Relaxed structures from a DFT study of interstitial Cu at the perfect 60° dislocation in Si (Fd-3m)

They can include metastable forms and reference structures, such as a clean host or a free molecule. Learned potentials proposed many of the starting structures, and made any amorphous part.

The defect in the dipole's cell (CuSi576, charge +1), relaxed in r2SCAN:
577
Lattice="18.2425 -18.9558 -1.0481 21.6862 18.9558 0.6063 0 0 15.3992" pbc="T T T"
Si 23.81 -0.4 -0.187
Si 25.952 0.443 -0.21
Si 17.619 -2.761 -0.062
Si 19.827 -16.201 0.008
Si 22.112 -15.402 0.021
Si 20.042 -6.723 0.049
Si 22.252 -5.926 0.047
Si 15.471 -3.598 0.006
Si 22.082 -3.562 -0.037
Si 24.284 -2.737 -0.028
Si 15.506 -15.416 0.066
Si 15.645 -13.07 0.134
Si 22.274 -13.034 0.07
Si 24.548 -12.272 0.111
Si 17.85 -12.244 0.088
Si 17.89 -9.887 0.106
Si 24.588 -9.877 0.107
Si 20.1 -9.085 0.081
Si 13.496 -6.835 0.145
Si 26.823 -6.653 0.119
Si 15.637 -5.951 0.086
Si 28.892 -3.384 0.093
Si 11.297 -3.18 0.142
Si 13.539 -9.153 0.174
Si 26.845 -9.081 0.166
Si 29.095 -5.807 0.192
Si 11.339 -9.883 0.342
Si 10.892 -0.932 0.33
Si 31.685 -2.568 0.392
Si 32.319 -0.257 0.437
Si 9.127 -6.143 0.481
Si 38.804 -0.425 0.511
Si 34.582 0.44 0.514
Si 6.913 -6.785 0.603
Si 9.142 -3.858 0.587
Si 34.977 2.765 0.729
Si 4.992 -2.747 0.755
Si 30.814 3.838 0.89
Si 33.026 6.766 0.879
Cu 29.704 -1.403 1.012
Si 5.438 -0.412 0.968
Si 7.712 0.31 1.038
Si 1.154 0.412 0.972
Si 30.809 6.128 1.003
Si 29.035 0.912 1.11
Si 8.402 2.62 1.133
Si 28.597 9.865 1.14
Si 28.657 3.181 1.337
Si 10.842 3.29 1.341
Si 10.841 5.744 1.296
Si 26.438 6.813 1.334
Si 13.089 9.061 1.314
Si 26.399 9.133 1.306
Si 24.304 13.065 1.349
Si 17.675 5.913 1.433
Si 24.294 5.936 1.394
Si 13.094 6.634 1.36
Si 19.887 6.709 1.431
Si 19.837 9.072 1.401
Si 15.344 9.863 1.374
Si 22.048 9.876 1.376
Si 22.098 12.235 1.395
Si 15.395 12.258 1.373
Si 17.669 13.02 1.413
Si 24.46 15.417 1.418
Si 15.62 2.726 1.495
Si 22.304 2.749 1.541
Si 17.827 3.547 1.514
Si 24.454 3.583 1.474
Si 17.84 15.388 1.464
Si 20.125 16.188 1.475
Si 13.972 -0.458 1.674
Si 20.532 -0.412 1.725
Si 16.11 0.389 1.662
Si 22.709 0.408 1.733
Si 27.15 -0.294 1.753
Si 18.766 -15.398 1.947
Si 18.745 -3.569 1.879
Si 25.469 -3.507 1.946
Si 14.372 -2.808 1.926
Si 20.927 -2.76 1.869
Si 16.531 -16.234 1.971
Si 18.932 -13.038 2.002
Si 21.17 -12.238 1.997
Si 21.216 -9.871 2.006
Si 16.793 -9.099 2.036
Si 23.453 -9.083 2.023
Si 16.733 -6.745 2.012
Si 23.408 -6.704 1.985
Si 18.916 -5.929 1.967
Si 25.643 -5.889 2.025
Si 12.361 -3.909 2.046
Si 27.709 -2.64 2.037
Si 14.577 -12.263 2.068
Si 14.609 -9.926 2.096
Si 27.973 -9.92 2.112
Si 12.433 -6.191 2.122
Si 30.239 -6.622 2.151
Si 32.53 -5.879 2.248
Si 10.236 -9.164 2.305
Si 32.69 -3.494 2.324
Si 31.199 0.698 2.263
Si 10.228 -6.864 2.366
Si 35.025 -2.758 2.362
Si 35.526 -0.425 2.444
Si 8.124 -2.952 2.546
Si 37.791 0.383 2.459
Si 5.865 -5.965 2.551
Si 5.939 -3.638 2.648
Si 33.961 3.611 2.675
Si 10.846 -0.899 2.775
Si 31.748 2.943 2.771
Si 34.054 5.943 2.777
Si 2.195 -0.399 2.898
Si 4.482 0.405 2.937
Si 8.568 -0.67 2.958
Si 4.956 2.742 2.994
Si 29.716 6.827 2.977
Si 29.697 9.131 3.036
Si 7.301 3.465 3.06
Si 7.42 5.856 3.093
Si 27.553 6.04 3.235
Si 9.709 6.599 3.197
Si 11.964 9.898 3.222
Si 25.309 9.932 3.225
Si 12.148 2.625 3.322
Si 14.286 5.878 3.306
Si 16.52 6.693 3.345
Si 23.189 6.727 3.318
Si 16.483 9.073 3.309
Si 23.137 9.081 3.294
Si 18.722 9.859 3.326
Si 18.776 12.227 3.336
Si 25.345 12.259 3.259
Si 21.017 13.028 3.331
Si 25.552 2.796 3.416
Si 14.394 3.495 3.384
Si 21.171 3.559 3.447
Si 27.646 3.708 3.374
Si 21.005 5.917 3.362
Si 21.195 15.388 3.39
Si 23.438 16.219 3.372
Si 12.688 0.306 3.502
Si 18.989 2.749 3.461
Si 17.217 -0.423 3.629
Si 19.38 0.402 3.622
Si 23.916 -0.388 3.681
Si 26.086 0.49 3.7
Si 22.085 -3.556 3.818
Si 17.627 -2.766 3.795
Si 19.829 -16.197 3.861
Si 15.474 -15.429 3.902
Si 22.109 -15.394 3.871
Si 22.273 -13.029 3.92
Si 17.842 -12.251 3.935
Si 20.098 -9.086 3.929
Si 20.043 -6.721 3.896
Si 15.637 -5.956 3.941
Si 22.255 -5.923 3.898
Si 15.482 -3.602 3.851
Si 11.219 -3 3.855
Si 24.294 -2.736 3.851
Si 15.633 -13.076 3.973
Si 24.546 -12.267 3.959
Si 17.887 -9.891 3.954
Si 24.59 -9.874 3.956
Si 26.846 -9.077 4.016
Si 13.51 -6.873 4.049
Si 26.833 -6.652 3.972
Si 29.086 -5.771 4.038
Si 29.08 -3.324 3.989
Si 13.543 -9.183 4.054
Si 11.337 -9.903 4.198
Si 31.516 -2.637 4.2
Si 32.081 -0.306 4.216
Si 9.136 -6.098 4.319
Si 34.422 0.414 4.328
Si 6.922 -6.758 4.445
Si 9.134 -3.799 4.411
Si 38.82 -0.431 4.371
Si 5.017 -2.749 4.622
Si 34.932 2.738 4.566
Si 33.016 6.744 4.739
Si 1.145 0.418 4.82
Si 30.8 3.788 4.778
Si 5.539 -0.424 4.859
Si 30.802 6.087 4.864
Si 7.882 0.289 4.975
Si 8.435 2.626 4.993
Si 28.6 9.89 4.984
Si 26.426 6.85 5.127
Si 26.396 9.162 5.124
Si 10.857 3.298 5.2
Si 10.847 5.749 5.15
Si 24.295 5.942 5.238
Si 13.098 6.636 5.211
Si 13.091 9.061 5.168
Si 15.346 9.86 5.227
Si 22.049 9.876 5.227
Si 22.1 12.237 5.248
Si 15.398 12.253 5.23
Si 24.31 13.061 5.21
Si 15.609 2.726 5.342
Si 28.718 2.979 5.328
Si 24.445 3.588 5.33
Si 17.672 5.91 5.284
Si 19.885 6.707 5.284
Si 19.837 9.072 5.253
Si 17.672 13.015 5.266
Si 17.856 15.38 5.327
Si 24.476 15.416 5.282
Si 20.134 16.184 5.33
Si 22.297 2.755 5.384
Si 17.824 3.542 5.365
Si 13.84 -0.502 5.496
Si 16.006 0.378 5.497
Si 20.544 -0.413 5.556
Si 22.707 0.413 5.55
Si 18.749 -3.572 5.734
Si 20.929 -2.76 5.722
Si 27.249 -0.32 5.684
Si 16.511 -16.233 5.812
Si 18.754 -15.402 5.794
Si 21.166 -12.241 5.848
Si 23.41 -6.706 5.836
Si 18.924 -5.93 5.818
Si 12.288 -3.739 5.809
Si 25.532 -3.51 5.794
Si 14.373 -2.811 5.763
Si 18.926 -13.042 5.852
Si 14.596 -12.275 5.923
Si 21.214 -9.873 5.856
Si 16.799 -9.096 5.887
Si 23.452 -9.086 5.873
Si 16.742 -6.742 5.862
Si 12.385 -6.064 5.938
Si 25.644 -5.892 5.876
Si 27.781 -2.64 5.86
Si 14.628 -9.95 5.955
Si 27.973 -9.917 5.961
Si 30.231 -6.616 5.99
Si 10.239 -9.145 6.146
Si 32.519 -5.872 6.093
Si 32.644 -3.482 6.135
Si 10.22 -6.842 6.206
Si 34.992 -2.755 6.194
Si 31.375 0.657 6.224
Si 35.472 -0.42 6.251
Si 37.76 0.386 6.287
Si 5.882 -5.96 6.407
Si 8.186 -2.951 6.42
Si 29.097 0.879 6.407
Si 5.983 -3.629 6.513
Si 34.005 3.625 6.536
Si 31.819 2.938 6.636
Si 34.075 5.951 6.631
Si 2.177 -0.396 6.73
Si 4.445 0.416 6.747
Si 4.956 2.748 6.836
Si 29.707 6.85 6.816
Si 8.771 -0.727 6.915
Si 7.302 3.48 6.901
Si 7.419 5.866 6.938
Si 29.701 9.15 6.877
Si 9.708 6.605 7.046
Si 27.57 3.891 7.133
Si 27.503 6.173 7.057
Si 23.142 9.083 7.145
Si 11.962 9.905 7.072
Si 25.327 9.907 7.083
Si 25.364 12.244 7.114
Si 12.151 2.594 7.18
Si 14.391 3.484 7.237
Si 14.282 5.87 7.159
Si 21.013 5.916 7.213
Si 16.516 6.688 7.196
Si 23.198 6.73 7.168
Si 16.481 9.068 7.161
Si 18.719 9.856 7.177
Si 18.774 12.223 7.189
Si 21.013 13.024 7.182
Si 21.191 15.383 7.244
Si 23.426 16.222 7.217
Si 18.992 2.749 7.311
Si 25.558 2.794 7.254
Si 21.176 3.557 7.299
Si 17.215 -0.418 7.444
Si 12.751 0.28 7.425
Si 23.817 -0.401 7.515
Si 19.39 0.402 7.451
Si 25.956 0.444 7.506
Si 17.616 -2.76 7.637
Si 19.826 -16.201 7.708
Si 22.111 -15.402 7.721
Si 20.043 -6.723 7.749
Si 22.254 -5.926 7.747
Si 15.469 -3.597 7.706
Si 22.097 -3.561 7.663
Si 24.305 -2.738 7.681
Si 15.487 -15.432 7.765
Si 15.638 -13.081 7.833
Si 22.274 -13.034 7.77
Si 17.844 -12.25 7.787
Si 24.548 -12.271 7.81
Si 17.888 -9.891 7.805
Si 24.592 -9.876 7.807
Si 20.099 -9.086 7.78
Si 13.497 -6.833 7.844
Si 26.839 -6.649 7.82
Si 15.637 -5.95 7.785
Si 29.094 -3.306 7.838
Si 11.297 -3.18 7.841
Si 13.539 -9.15 7.873
Si 26.848 -9.075 7.866
Si 29.092 -5.759 7.886
Si 11.34 -9.88 8.041
Si 10.892 -0.931 8.03
Si 31.537 -2.631 8.055
Si 32.236 -0.324 8.144
Si 9.127 -6.142 8.181
Si 38.802 -0.426 8.211
Si 34.511 0.399 8.215
Si 6.913 -6.784 8.303
Si 9.142 -3.857 8.287
Si 34.954 2.734 8.427
Si 4.994 -2.748 8.456
Si 30.796 3.845 8.593
Si 33.026 6.771 8.578
Si 5.44 -0.413 8.668
Si 7.713 0.31 8.737
Si 1.152 0.411 8.672
Si 30.811 6.13 8.699
Si 8.402 2.619 8.832
Si 28.596 9.866 8.84
Si 29.047 0.913 8.851
Si 28.641 3.162 9.033
Si 10.842 3.29 9.041
Si 10.841 5.744 8.995
Si 26.436 6.818 9.033
Si 13.088 9.06 9.015
Si 26.398 9.136 9.006
Si 24.305 13.063 9.049
Si 17.675 5.914 9.133
Si 24.294 5.937 9.093
Si 13.094 6.634 9.059
Si 19.887 6.71 9.131
Si 19.837 9.072 9.102
Si 15.343 9.862 9.075
Si 22.049 9.875 9.076
Si 22.098 12.234 9.096
Si 15.392 12.256 9.075
Si 17.666 13.02 9.114
Si 24.462 15.415 9.119
Si 15.62 2.726 9.195
Si 22.304 2.749 9.24
Si 17.828 3.549 9.214
Si 24.454 3.585 9.171
Si 17.834 15.388 9.166
Si 20.121 16.187 9.177
Si 13.972 -0.457 9.373
Si 20.531 -0.412 9.423
Si 27.182 -0.293 9.45
Si 16.11 0.389 9.361
Si 22.706 0.407 9.428
Si 18.762 -15.399 9.644
Si 18.744 -3.569 9.576
Si 25.533 -3.5 9.636
Si 14.371 -2.807 9.625
Si 20.925 -2.76 9.561
Si 16.527 -16.237 9.667
Si 18.93 -13.039 9.701
Si 21.168 -12.238 9.695
Si 21.217 -9.871 9.705
Si 16.794 -9.098 9.735
Si 23.454 -9.082 9.721
Si 16.733 -6.745 9.71
Si 23.413 -6.702 9.683
Si 18.916 -5.929 9.665
Si 25.647 -5.884 9.719
Si 12.361 -3.908 9.746
Si 27.774 -2.608 9.691
Si 14.578 -12.261 9.766
Si 14.61 -9.925 9.794
Si 27.973 -9.922 9.809
Si 30.228 -6.621 9.834
Si 12.434 -6.19 9.822
Si 32.517 -5.879 9.946
Si 10.236 -9.162 10.004
Si 32.638 -3.493 9.987
Si 31.173 0.716 9.961
Si 10.228 -6.863 10.066
Si 34.988 -2.76 10.051
Si 35.509 -0.431 10.134
Si 8.125 -2.952 10.247
Si 37.779 0.381 10.154
Si 5.865 -5.965 10.252
Si 5.94 -3.639 10.349
Si 33.961 3.617 10.368
Si 10.846 -0.899 10.475
Si 31.758 2.938 10.456
Si 34.058 5.946 10.473
Si 2.196 -0.4 10.596
Si 4.483 0.404 10.636
Si 8.569 -0.67 10.658
Si 4.956 2.742 10.693
Si 29.716 6.829 10.673
Si 29.698 9.132 10.735
Si 7.301 3.464 10.759
Si 7.42 5.856 10.792
Si 27.55 6.051 10.939
Si 9.708 6.598 10.896
Si 11.961 9.901 10.92
Si 25.31 9.931 10.927
Si 12.149 2.625 11.021
Si 14.286 5.878 11.005
Si 16.519 6.694 11.046
Si 23.189 6.727 11.018
Si 16.482 9.075 11.011
Si 23.137 9.081 10.995
Si 18.721 9.86 11.026
Si 18.774 12.228 11.036
Si 25.346 12.258 10.96
Si 21.015 13.027 11.031
Si 25.555 2.8 11.113
Si 14.395 3.495 11.084
Si 21.172 3.559 11.145
Si 27.642 3.726 11.059
Si 21.005 5.917 11.062
Si 21.193 15.388 11.09
Si 23.437 16.218 11.072
Si 12.688 0.306 11.202
Si 18.989 2.749 11.161
Si 17.216 -0.423 11.328
Si 19.379 0.402 11.32
Si 23.913 -0.389 11.375
Si 26.079 0.491 11.369
Si 15.482 -3.602 11.55
Si 22.085 -3.557 11.505
Si 17.627 -2.766 11.492
Si 24.293 -2.739 11.517
Si 19.828 -16.197 11.558
Si 15.474 -15.43 11.599
Si 22.109 -15.395 11.569
Si 22.273 -13.029 11.618
Si 17.842 -12.251 11.634
Si 20.098 -9.086 11.628
Si 20.043 -6.722 11.594
Si 15.637 -5.957 11.64
Si 22.254 -5.924 11.592
Si 11.22 -3 11.556
Si 15.632 -13.076 11.671
Si 24.545 -12.267 11.657
Si 17.887 -9.891 11.653
Si 24.59 -9.875 11.654
Si 26.845 -9.077 11.713
Si 13.51 -6.873 11.748
Si 26.832 -6.653 11.665
Si 29.082 -5.765 11.726
Si 29.069 -3.317 11.668
Si 13.543 -9.183 11.752
Si 11.337 -9.904 11.896
Si 31.493 -2.627 11.886
Si 32.071 -0.298 11.897
Si 9.136 -6.098 12.019
Si 34.416 0.413 12.021
Si 6.923 -6.759 12.146
Si 9.135 -3.799 12.111
Si 38.818 -0.431 12.062
Si 5.017 -2.749 12.321
Si 34.932 2.737 12.257
Si 33.017 6.744 12.435
Si 1.144 0.418 12.515
Si 30.807 3.786 12.463
Si 5.539 -0.424 12.558
Si 30.802 6.086 12.56
Si 7.882 0.289 12.675
Si 8.435 2.626 12.693
Si 28.6 9.888 12.684
Si 10.847 5.749 12.849
Si 26.426 6.852 12.831
Si 26.396 9.164 12.829
Si 10.857 3.298 12.9
Si 24.295 5.943 12.939
Si 13.097 6.636 12.911
Si 13.089 9.062 12.864
Si 15.343 9.865 12.928
Si 22.049 9.876 12.927
Si 22.099 12.237 12.947
Si 15.392 12.26 12.927
Si 24.31 13.061 12.91
Si 15.609 2.725 13.042
Si 28.72 2.986 13.008
Si 24.445 3.588 13.026
Si 17.672 5.909 12.984
Si 19.885 6.707 12.984
Si 19.837 9.071 12.952
Si 17.668 13.017 12.965
Si 17.838 15.382 13.014
Si 24.476 15.416 12.981
Si 20.122 16.185 13.025
Si 22.297 2.755 13.083
Si 17.824 3.542 13.065
Si 13.84 -0.503 13.196
Si 16.006 0.377 13.197
Si 22.705 0.412 13.244
Si 20.542 -0.413 13.255
Si 18.749 -3.572 13.43
Si 20.929 -2.761 13.413
Si 27.232 -0.319 13.358
Si 16.515 -16.23 13.509
Si 18.757 -15.402 13.492
Si 21.166 -12.242 13.546
Si 23.403 -6.711 13.533
Si 18.925 -5.93 13.516
Si 12.289 -3.74 13.509
Si 25.482 -3.52 13.472
Si 14.374 -2.811 13.463
Si 27.711 -2.648 13.502
Si 18.926 -13.041 13.55
Si 14.597 -12.274 13.622
Si 21.212 -9.875 13.555
Si 16.8 -9.095 13.586
Si 23.45 -9.089 13.571
Si 16.742 -6.741 13.561
Si 12.385 -6.065 13.638
Si 25.636 -5.898 13.566
Si 14.628 -9.949 13.654
Si 27.972 -9.916 13.658
Si 30.231 -6.616 13.674
Si 10.239 -9.147 13.845
Si 32.515 -5.864 13.797
Si 32.636 -3.468 13.809
Si 10.22 -6.844 13.906
Si 34.993 -2.751 13.893
Si 35.484 -0.415 13.938
Si 31.389 0.662 13.913
Si 37.769 0.386 13.981
Si 5.882 -5.96 14.107
Si 8.186 -2.951 14.12
Si 29.101 0.869 14.06
Si 5.983 -3.63 14.213
Si 34.013 3.628 14.23
Si 31.826 2.944 14.324
Si 34.076 5.953 14.328
Si 2.175 -0.395 14.427
Si 4.443 0.416 14.446
Si 4.955 2.748 14.535
Si 29.709 6.845 14.514
Si 8.77 -0.727 14.615
Si 7.301 3.48 14.6
Si 7.418 5.866 14.637
Si 29.701 9.146 14.577
Si 9.708 6.605 14.745
Si 27.576 3.878 14.825
Si 27.506 6.167 14.759
Si 23.142 9.083 14.845
Si 11.962 9.903 14.77
Si 25.326 9.908 14.786
Si 25.363 12.246 14.815
Si 12.151 2.594 14.88
Si 14.391 3.484 14.937
Si 14.282 5.87 14.858
Si 21.013 5.916 14.913
Si 16.516 6.688 14.895
Si 23.197 6.73 14.868
Si 16.48 9.068 14.859
Si 18.719 9.857 14.876
Si 18.773 12.224 14.886
Si 21.012 13.025 14.881
Si 21.187 15.385 14.937
Si 23.423 16.223 14.913
Si 18.992 2.748 15.01
Si 25.556 2.795 14.954
Si 21.176 3.556 14.999
Si 17.215 -0.419 15.144
Si 12.751 0.279 15.125
Si 19.391 0.401 15.152
